Relaxed crystal structures

URuSb2 (P4/nmm), relaxed in r2SCAN:
{"group": "P4/nmm", "origin": 2, "cell": {"a": 4.405, "c": 9.441}, "sites": [["U", "2c", 0.25, 0.25, 0.2367], ["Ru", "2a", 0.75, 0.25, 0], ["Sb", "2b", 0.75, 0.25, 0.5], ["Sb", "2c", 0.25, 0.25, 0.8416]]}

USbSe (P4/nmm), relaxed in r2SCAN:
{"group": "P4/nmm", "origin": 2, "cell": {"a": 4.213, "c": 8.907}, "sites": [["U", "2c", 0.25, 0.25, 0.2903], ["Sb", "2a", 0.75, 0.25, 0], ["Se", "2c", 0.25, 0.25, 0.6288]]}

UCuSb2 (P21/m), relaxed in r2SCAN:
{"group": "P2_1/m", "cell": {"a": 4.376, "b": 4.299, "c": 9.953, "beta": 91.12}, "sites": [["U", "2e", 0.2382, 0.25, 0.2507], ["Cu", "2e", 0.7794, 0.25, 0.9986], ["Sb", "2e", 0.2683, 0.25, 0.8449], ["Sb", "2e", 0.7475, 0.25, 0.499]]}

LaCuSb2 (P4/nmm), no spin, relaxed in r2SCAN:
{"group": "P4/nmm", "origin": 2, "cell": {"a": 4.373, "c": 10.515}, "sites": [["La", "2c", 0.25, 0.25, 0.2504], ["Cu", "2a", 0.75, 0.25, 0], ["Sb", "2b", 0.75, 0.25, 0.5], ["Sb", "2c", 0.25, 0.25, 0.8562]]}

USbP (P4/nmm), relaxed in r2SCAN:
{"group": "P4/nmm", "origin": 2, "cell": {"a": 4.085, "c": 8.514}, "sites": [["U", "2c", 0.25, 0.25, 0.3118], ["Sb", "2a", 0.75, 0.25, 0], ["P", "2c", 0.25, 0.25, 0.638]]}

BaUSb2N (P4/nmm), relaxed in r2SCAN:
{"group": "P4/nmm", "origin": 2, "cell": {"a": 4.11, "c": 16.06}, "sites": [["U", "2c", 0.25, 0.25, 0.0655], ["N", "2a", 0.75, 0.25, 0], ["Sb", "2b", 0.75, 0.25, 0.5], ["Sb", "2c", 0.25, 0.25, 0.8155], ["Ba", "2c", 0.25, 0.25, 0.3136]]}

USbN (P4/nmm), relaxed in r2SCAN:
{"group": "P4/nmm", "origin": 2, "cell": {"a": 4.144, "c": 7.492}, "sites": [["U", "2c", 0.25, 0.25, 0.1393], ["N", "2a", 0.75, 0.25, 0], ["Sb", "2b", 0.75, 0.25, 0.5]]}

U3Sb2N3 (P4/nmm), relaxed in r2SCAN:
{"group": "P4/nmm", "origin": 2, "cell": {"a": 3.989, "c": 19.82}, "sites": [["U", "2c", 0.25, 0.25, 0.0558], ["U", "2c", 0.25, 0.25, 0.2503], ["U", "2c", 0.25, 0.25, 0.6382], ["N", "2a", 0.75, 0.25, 0], ["N", "4f", 0.75, 0.25, 0.3083], ["Sb", "2b", 0.75, 0.25, 0.5], ["Sb", "2c", 0.25, 0.25, 0.8467]]}

ThU2Sb2N3 (P4/nmm), relaxed in r2SCAN:
{"group": "P4/nmm", "origin": 2, "cell": {"a": 4.065, "c": 20.073}, "sites": [["U", "2c", 0.25, 0.25, 0.0532], ["U", "2c", 0.25, 0.25, 0.2484], ["Th", "2c", 0.25, 0.25, 0.6401], ["N", "2a", 0.75, 0.25, 0], ["N", "4f", 0.75, 0.25, 0.3009], ["Sb", "2b", 0.75, 0.25, 0.5], ["Sb", "2c", 0.25, 0.25, 0.8507]]}

ThSbN (P4/nmm), no spin, relaxed in r2SCAN:
{"group": "P4/nmm", "origin": 2, "cell": {"a": 4.268, "c": 7.786}, "sites": [["Th", "2c", 0.25, 0.25, 0.1385], ["N", "2a", 0.75, 0.25, 0], ["Sb", "2b", 0.75, 0.25, 0.5]]}

PaU2Sb2N3 (P4/nmm), relaxed in r2SCAN:
{"group": "P4/nmm", "origin": 2, "cell": {"a": 4.003, "c": 19.908}, "sites": [["Pa", "2c", 0.25, 0.25, 0.057], ["U", "2c", 0.25, 0.25, 0.2524], ["U", "2c", 0.25, 0.25, 0.6369], ["N", "2a", 0.75, 0.25, 0], ["N", "4f", 0.75, 0.25, 0.3092], ["Sb", "2b", 0.75, 0.25, 0.5], ["Sb", "2c", 0.25, 0.25, 0.8496]]}

Pa2USb2N3 (P4/nmm), relaxed in r2SCAN:
{"group": "P4/nmm", "origin": 2, "cell": {"a": 4.02, "c": 19.714}, "sites": [["Pa", "2c", 0.25, 0.25, 0.0577], ["Pa", "2c", 0.25, 0.25, 0.2484], ["U", "2c", 0.25, 0.25, 0.638], ["N", "2a", 0.75, 0.25, 0], ["N", "4f", 0.75, 0.25, 0.3076], ["Sb", "2b", 0.75, 0.25, 0.5], ["Sb", "2c", 0.25, 0.25, 0.8471]]}

USbTe (P4/nmm), relaxed in r2SCAN:
{"group": "P4/nmm", "origin": 2, "cell": {"a": 4.344, "c": 9.34}, "sites": [["U", "2c", 0.25, 0.25, 0.2702], ["Sb", "2a", 0.75, 0.25, 0], ["Te", "2c", 0.25, 0.25, 0.6272]]}

ThUSb2N2 (P4/nmm), relaxed in r2SCAN:
{"group": "P4/nmm", "origin": 2, "cell": {"a": 4.199, "c": 15.298}, "sites": [["Th", "2c", 0.25, 0.25, 0.1832], ["U", "2c", 0.25, 0.25, 0.6778], ["N", "4f", 0.75, 0.25, 0.2575], ["Sb", "2a", 0.75, 0.25, 0], ["Sb", "2b", 0.75, 0.25, 0.5]]}
